Relaxed crystal structures

Ca3PCl3 (Pm-3m), relaxed in r2SCAN:
{"group": "Pm-3m", "cell": {"a": 5.681}, "sites": [["Ca", "3c", 0, 0.5, 0.5], ["P", "1b", 0.5, 0.5, 0.5], ["Cl", "3d", 0.5, 0, 0]]}

CaCl2 (Pnnm), relaxed in r2SCAN:
{"group": "Pnnm", "cell": {"a": 6.249, "b": 6.491, "c": 4.155}, "sites": [["Ca", "2a", 0, 0, 0], ["Cl", "4g", 0.2727, 0.332, 0]]}

CaSe (Fm-3m), relaxed in r2SCAN:
{"group": "Fm-3m", "cell": {"a": 5.935}, "sites": [["Ca", "4a", 0, 0, 0], ["Se", "4b", 0.5, 0.5, 0.5]]}

Ca2SCl2 (P-3m1), relaxed in r2SCAN:
{"group": "P-3m1", "cell": {"a": 4.069, "c": 9.212}, "sites": [["Ca", "2d", "1/3", "2/3", 0.1782], ["S", "1a", 0, 0, 0], ["Cl", "2d", "1/3", "2/3", 0.6697]]}

Ca2PF (P2/m), relaxed in r2SCAN:
{"group": "P2/m", "cell": {"a": 7.714, "b": 4.022, "c": 6.414, "beta": 86.46}, "sites": [["P", "1a", 0, 0, 0], ["P", "1e", 0.5, 0.5, 0], ["Ca", "2m", 0.3132, 0, 0.2107], ["Ca", "2n", 0.8037, 0.5, 0.2338], ["F", "2m", 0.7344, 0, 0.4456]]}
